Relaxed structures: P63/mmc AgAlO2(11-20) on Pnna BiNbO4(100)

1 cell of AgAlO2(11-20) on 1 of BiNbO4(100), with [1-100] along [001]; the film is strained by +0.2% and −4.5% in the plane and +1.3% along its normal. The learned potential PET-MAD placed the film on the substrate, for up to three pairs of terminations. DFT then relaxed up to 6 Å on each side of the interface, with the rest of the substrate held and the rest of the film rigid, and the same atoms of each slab alone.

The interface (26 Ag, 26 Al, 14 Bi, 14 Nb and 108 O atoms), relaxed in r2SCAN+rVV10:
188
Lattice="4.9798 0 0 0 11.6724 0 0 0 51.2" pbc="T T F"
O 2.989 4.325 6.58
O 4.589 1.905 6.816
O 2.463 9.201 6.996
Bi 1.258 6.071 7.384
O 4.842 7.672 7.403
Bi 0.837 0.422 7.642
Nb 3.683 3.263 7.791
Nb 3.575 8.788 8.267
O 2.262 2.027 8.398
O 0.203 4.338 8.491
O 4.408 10.631 8.581
O 2.593 6.926 8.786
O 0.117 1.4 9.503
O 2.665 4.231 9.492
O 2.442 9.409 9.916
Nb 1.329 2.947 10.095
O 4.812 8.131 10.085
Bi 3.637 5.935 10.514
Bi 3.807 11.588 10.564
Nb 1.197 8.729 11.137
O 0.058 3.665 11.224
O 2.434 2.102 11.281
O 2.009 6.948 11.516
O 0.452 10.559 11.49
O 4.563 1.154 12.472
O 2.907 4.682 12.472
O 0.025 8.084 12.802
O 2.465 9.424 12.802
Nb 3.735 2.918 12.862
Bi 1.121 0 13.423
Bi 1.369 5.836 13.423
O 2.465 2.248 14.044
O 0.025 3.588 14.044
Nb 3.735 8.754 13.984
O 2.907 6.99 14.374
O 4.563 10.518 14.374
O 0.417 1.154 15.312
O 2.073 4.682 15.312
O 4.955 8.084 15.642
O 2.515 9.424 15.642
Nb 1.245 2.918 15.702
Bi 3.859 0 16.263
Bi 3.611 5.836 16.263
Nb 1.245 8.754 16.824
O 2.515 2.248 16.884
O 4.955 3.588 16.884
O 2.073 6.99 17.214
O 0.417 10.518 17.214
O 4.563 1.154 18.152
O 2.907 4.682 18.152
Nb 3.735 2.918 18.542
O 0.025 8.084 18.482
O 2.465 9.424 18.482
Bi 1.121 0 19.103
Bi 1.369 5.836 19.103
O 2.465 2.248 19.724
O 0.025 3.588 19.724
Nb 3.735 8.754 19.664
O 2.907 6.99 20.054
O 4.563 10.518 20.054
O 0.449 1.14 21.046
O 1.963 4.75 21.049
O 2.4 9.609 21.108
Nb 1.306 2.879 21.425
O 4.941 8.103 21.355
Bi 3.821 11.595 21.894
Bi 3.573 5.811 21.992
O 2.718 2.253 22.429
Nb 1.264 8.927 22.414
O 0.126 3.384 22.807
O 0.372 10.569 22.879
O 2.447 7.379 23.053
O 2.882 4.682 23.706
O 2.637 9.809 23.716
Nb 3.733 2.945 24.312
O 0.207 8.208 24.253
O 4.466 1.141 24.612
Nb 3.434 8.426 24.746
O 2.071 2.373 24.929
Bi 1.43 0.187 24.994
Bi 1.263 5.518 25.067
O 4.403 4.044 25.744
O 3.022 6.754 25.683
O 3.301 9.643 26.15
O 2.091 4.664 26.924
O 0.544 10.637 26.883
O 2.422 0.511 27.024
Al 3.752 5.478 27.025
O 0.349 6.431 27.028
Ag 0.636 8.507 26.999
Al 3.815 11.059 27.229
Ag 2.167 2.596 27.257
Al 1.246 5.521 28.441
O 4.67 0.528 28.523
Ag 4.639 2.553 28.469
O 4.594 4.576 28.486
O 2.917 6.36 28.486
Ag 3.009 8.358 28.519
Al 1.362 11.366 28.478
O 2.964 10.375 28.666
O 2.097 4.597 29.933
Al 3.764 5.487 29.941
O 0.441 6.4 29.932
Ag 0.494 8.416 29.938
O 2.163 0.579 29.963
Ag 2.138 2.59 30.008
O 0.505 10.432 29.953
Al 3.826 11.342 30.014
O 4.647 0.572 31.426
Ag 4.629 2.59 31.412
O 4.611 4.604 31.406
Al 1.29 5.504 31.396
O 2.948 6.397 31.4
Ag 2.971 8.416 31.412
O 2.978 10.438 31.44
Al 1.321 11.332 31.416
O 2.135 0.571 32.867
Ag 2.137 2.586 32.865
O 2.133 4.603 32.867
Al 3.795 5.504 32.867
O 0.475 6.406 32.867
Ag 0.473 8.423 32.865
O 0.471 10.44 32.869
Al 3.792 11.341 32.868
O 4.625 0.571 34.321
Ag 4.627 2.586 34.319
O 4.623 4.603 34.321
Al 1.305 5.504 34.321
O 2.965 6.406 34.32
Ag 2.963 8.423 34.318
O 2.961 10.44 34.322
Al 1.302 11.341 34.321
O 2.135 0.571 35.774
Ag 2.137 2.586 35.772
O 2.133 4.603 35.774
Al 3.795 5.504 35.774
O 0.475 6.406 35.773
Ag 0.473 8.423 35.771
O 0.471 10.44 35.775
Al 3.792 11.341 35.775
O 4.625 0.571 37.227
Ag 4.627 2.586 37.225
O 4.623 4.603 37.227
Al 1.305 5.504 37.227
O 2.965 6.406 37.226
Ag 2.963 8.423 37.224
O 2.961 10.44 37.228
Al 1.302 11.341 37.227
O 2.135 0.571 38.68
Ag 2.137 2.586 38.678
O 2.133 4.603 38.68
Al 3.795 5.504 38.68
O 0.475 6.406 38.679
Ag 0.473 8.423 38.677
O 0.471 10.44 38.681
Al 3.792 11.341 38.681
O 4.628 0.572 40.113
Ag 4.639 2.587 40.143
O 4.628 4.6 40.112
O 2.961 6.408 40.112
Ag 2.953 8.423 40.142
O 2.957 10.437 40.112
Al 1.304 5.505 40.151
Al 1.302 11.342 40.151
Al 3.794 5.504 41.52
Al 3.792 11.34 41.52
O 2.144 0.568 41.598
Ag 2.165 2.586 41.615
O 2.145 4.602 41.595
O 0.464 6.403 41.597
Ag 0.447 8.422 41.615
O 0.461 10.439 41.596
O 4.675 0.591 42.975
O 4.676 4.575 42.971
O 2.913 6.427 42.974
O 2.91 10.413 42.971
Ag 4.689 2.584 43.097
Ag 2.904 8.42 43.098
Al 1.305 5.501 43.157
Al 1.302 11.337 43.158
Al 3.795 5.499 44.227
Al 3.792 11.336 44.227
O 2.318 0.526 44.562
O 2.32 4.633 44.555
O 0.291 6.362 44.56
O 0.288 10.469 44.553
Ag 2.283 2.58 44.653
Ag 0.335 8.416 44.651

The strained slab of P63/mmc AgAlO2(11-20) alone (26 Ag, 26 Al and 52 O atoms), relaxed in r2SCAN+rVV10:
104
Lattice="4.9798 0 0 0 11.6724 0 0 0 32" pbc="T T F"
Ag 2.247 2.586 7.114
Ag 0.347 8.422 7.114
O 2.309 0.531 7.209
O 2.312 4.641 7.211
O 0.284 6.368 7.208
O 0.281 10.477 7.212
Al 3.788 5.505 7.539
Al 3.785 11.341 7.54
Al 1.297 5.506 8.615
Al 1.295 11.342 8.616
Ag 4.67 2.588 8.662
Ag 2.904 8.425 8.662
O 4.664 0.597 8.793
O 4.666 4.579 8.795
O 2.909 6.434 8.792
O 2.906 10.415 8.796
Ag 2.154 2.59 10.142
Ag 0.44 8.426 10.142
O 2.134 0.573 10.165
O 2.136 4.606 10.165
Al 3.787 5.508 10.248
O 0.458 6.409 10.163
O 0.456 10.443 10.166
Al 3.785 11.344 10.249
Ag 4.63 2.591 11.626
Al 1.297 5.51 11.623
Ag 2.944 8.428 11.626
Al 1.295 11.346 11.625
O 4.62 0.576 11.652
O 4.622 4.607 11.653
O 2.952 6.412 11.651
O 2.949 10.443 11.654
O 2.127 0.577 13.094
Ag 2.129 2.592 13.092
O 2.126 4.609 13.094
Al 3.787 5.51 13.094
O 0.467 6.412 13.093
Ag 0.465 8.429 13.092
O 0.464 10.446 13.095
Al 3.784 11.347 13.095
O 4.617 0.577 14.547
Ag 4.619 2.592 14.545
O 4.615 4.609 14.547
Al 1.297 5.51 14.547
O 2.957 6.412 14.546
Ag 2.955 8.429 14.545
O 2.954 10.446 14.548
Al 1.294 11.347 14.548
O 2.127 0.577 16
Ag 2.129 2.592 15.998
O 2.126 4.609 16
Al 3.787 5.51 16
O 0.467 6.412 15.999
Ag 0.465 8.429 15.998
O 0.464 10.446 16.001
Al 3.784 11.347 16.001
O 4.617 0.577 17.453
Ag 4.619 2.592 17.451
O 4.616 4.609 17.453
Al 1.297 5.51 17.453
O 2.957 6.412 17.453
Ag 2.955 8.429 17.451
O 2.954 10.446 17.454
Al 1.294 11.347 17.454
O 2.127 0.577 18.906
Ag 2.129 2.592 18.904
O 2.126 4.609 18.906
Al 3.787 5.51 18.906
O 0.467 6.412 18.906
Ag 0.465 8.429 18.904
O 0.464 10.446 18.907
Al 3.784 11.347 18.907
O 4.62 0.578 20.34
O 4.621 4.606 20.338
O 2.953 6.414 20.338
O 2.949 10.443 20.339
Ag 4.632 2.593 20.369
Al 1.297 5.511 20.377
Ag 2.945 8.429 20.369
Al 1.294 11.348 20.378
Al 3.786 5.51 21.746
Al 3.784 11.346 21.747
O 2.136 0.574 21.824
Ag 2.157 2.591 21.842
O 2.138 4.608 21.822
O 0.457 6.409 21.824
Ag 0.44 8.428 21.841
O 0.454 10.445 21.822
O 4.667 0.597 23.201
O 4.668 4.581 23.198
O 2.906 6.433 23.2
O 2.903 10.419 23.197
Ag 4.681 2.59 23.324
Ag 2.896 8.426 23.324
Al 1.297 5.507 23.383
Al 1.294 11.343 23.384
Al 3.787 5.505 24.454
Al 3.785 11.342 24.453
O 2.31 0.532 24.788
O 2.312 4.639 24.782
O 0.284 6.368 24.786
O 0.28 10.475 24.78
Ag 2.275 2.586 24.88
Ag 0.327 8.422 24.878
